Relaxed crystal structures

CsScS2 (P63/mmc), relaxed in r2SCAN+rVV10:
{"group": "P6_3/mmc", "cell": {"a": 3.855, "c": 15.825}, "sites": [["Cs", "2c", "1/3", "2/3", 0.25], ["Sc", "2a", 0, 0, 0], ["S", "4f", "1/3", "2/3", 0.5875]]}

LiScS2 (R-3m), relaxed in r2SCAN+rVV10:
{"group": "R-3m", "cell": {"a": 3.679, "c": 18.109}, "sites": [["Li", "3a", 0, 0, 0], ["Sc", "3b", 0, 0, 0.5], ["S", "6c", 0, 0, 0.2471]]}

AgScSe2 (R-3m), relaxed in r2SCAN+rVV10:
{"group": "R-3m", "cell": {"a": 3.916, "c": 19.582}, "sites": [["Ag", "3a", 0, 0, 0], ["Sc", "3b", 0, 0, 0.5], ["Se", "6c", 0, 0, 0.2439]]}

AuScS2 (R-3m), relaxed in r2SCAN:
{"group": "R-3m", "cell": {"a": 3.793, "c": 21.913}, "sites": [["Au", "3a", 0, 0, 0], ["Sc", "3b", 0, 0, 0.5], ["S", "6c", 0, 0, 0.1044]]}

AgScS2 (P63mc), relaxed in r2SCAN+rVV10:
{"group": "P6_3mc", "cell": {"a": 3.73, "c": 12.659}, "sites": [["Sc", "2b", "1/3", "2/3", 0], ["Ag", "2b", "1/3", "2/3", 0.2516], ["S", "2a", 0, 0, 0.3861], ["S", "2b", "1/3", "2/3", 0.6133]]}

AgScS2 (Pbcn), relaxed in r2SCAN+rVV10:
{"group": "Pbcn", "cell": {"a": 6.312, "b": 7.366, "c": 6.459}, "sites": [["Sc", "4c", 0, 0.1292, 0.25], ["Ag", "4c", 0, 0.5788, 0.25], ["S", "8d", 0.2782, 0.3654, 0.4163]]}

AgScSe2 (Fd-3m), relaxed in r2SCAN+rVV10:
{"group": "Fd-3m", "origin": 2, "cell": {"a": 11.145}, "sites": [["Ag", "16c", 0, 0, 0], ["Sc", "16d", 0.5, 0.5, 0.5], ["Se", "32e", 0.2557, 0.2557, 0.2557]]}

LuAg3Sc2S6 (P-31m), relaxed in r2SCAN+rVV10:
{"group": "P-31m", "cell": {"a": 6.477, "c": 6.414}, "sites": [["Lu", "1a", 0, 0, 0], ["Sc", "2c", "1/3", "2/3", 0], ["Ag", "1b", 0, 0, 0.5], ["Ag", "2d", "1/3", "2/3", 0.5], ["S", "6k", 0.34, 0, 0.2302]]}

AgScSe2 (R3m), relaxed in r2SCAN:
{"group": "R3m", "cell": {"a": 3.927, "c": 21.386}, "sites": [["Sc", "3a", 0, 0, 0], ["Ag", "3a", 0, 0, 0.148], ["Se", "3a", 0, 0, 0.267], ["Se", "3a", 0, 0, 0.7411]]}

NaAg3Sc4S8 (P-3m1), relaxed in r2SCAN+rVV10:
{"group": "P-3m1", "cell": {"a": 7.397, "c": 6.478}, "sites": [["Sc", "1a", 0, 0, 0], ["Sc", "3e", 0.5, 0, 0], ["Na", "1b", 0, 0, 0.5], ["Ag", "3f", 0.5, 0, 0.5], ["S", "6i", 0.1671, 0.8329, 0.2243], ["S", "2d", "1/3", "2/3", 0.7727]]}

AgScSeS (F-43m), relaxed in r2SCAN:
{"group": "F-43m", "cell": {"a": 10.969}, "sites": [["Ag", "16e", 0.1339, 0.1339, 0.1339], ["Sc", "16e", 0.6228, 0.6228, 0.6228], ["S", "16e", 0.3852, 0.3852, 0.3852], ["Se", "16e", 0.8712, 0.8712, 0.8712]]}

YAg3Sc2S6 (P-31m), relaxed in r2SCAN+rVV10:
{"group": "P-31m", "cell": {"a": 6.525, "c": 6.423}, "sites": [["Y", "1a", 0, 0, 0], ["Sc", "2c", "1/3", "2/3", 0], ["Ag", "1b", 0, 0, 0.5], ["Ag", "2d", "1/3", "2/3", 0.5], ["S", "6k", 0.345, 0, 0.2322]]}

AgScS2 (C2), relaxed in r2SCAN:
{"group": "C2", "cell": {"a": 6.459, "b": 3.79, "c": 6.535, "beta": 97.89}, "sites": [["Ag", "2a", 0, 0, 0], ["Sc", "2b", 0, 0.194, 0.5], ["S", "4c", 0.1942, 0.6896, 0.7195]]}

AgScS2 (P-3m1), relaxed in r2SCAN+rVV10:
{"group": "P-3m1", "cell": {"a": 3.739, "c": 18.939}, "sites": [["Ag", "1a", 0, 0, 0], ["Ag", "2d", "1/3", "2/3", 0.334], ["Sc", "2d", "1/3", "2/3", 0.1664], ["Sc", "1b", 0, 0, 0.5], ["S", "2d", "1/3", "2/3", 0.9088], ["S", "2c", 0, 0, 0.2427], ["S", "2d", "1/3", "2/3", 0.5753]]}

AgScS2 (P3121), relaxed in r2SCAN:
{"group": "P3_121", "cell": {"a": 3.758, "c": 19.4}, "sites": [["Ag", "3a", 0.1256, 0, "1/3"], ["Sc", "3b", 0.1363, 0, "5/6"], ["S", "6c", 0.6696, 0.4673, 0.24]]}

AgScS2 (Fd-3m), relaxed in r2SCAN+rVV10:
{"group": "Fd-3m", "origin": 2, "cell": {"a": 10.694}, "sites": [["Ag", "16c", 0, 0, 0], ["Sc", "16d", 0.5, 0.5, 0.5], ["S", "32e", 0.2574, 0.2574, 0.2574]]}

AgScS2 (R3m), relaxed in r2SCAN+rVV10:
{"group": "R3m", "cell": {"a": 3.721, "c": 20.581}, "sites": [["Sc", "3a", 0, 0, 0], ["Ag", "3a", 0, 0, 0.1505], ["S", "3a", 0, 0, 0.2677], ["S", "3a", 0, 0, 0.7402]]}

AgScS2 (C2221), relaxed in r2SCAN+rVV10:
{"group": "C222_1", "cell": {"a": 6.454, "b": 3.766, "c": 12.89}, "sites": [["Ag", "4a", 0.075, 0, 0], ["Sc", "4b", 0, 0.2263, 0.25], ["S", "8c", 0.3355, 0.2227, 0.14]]}
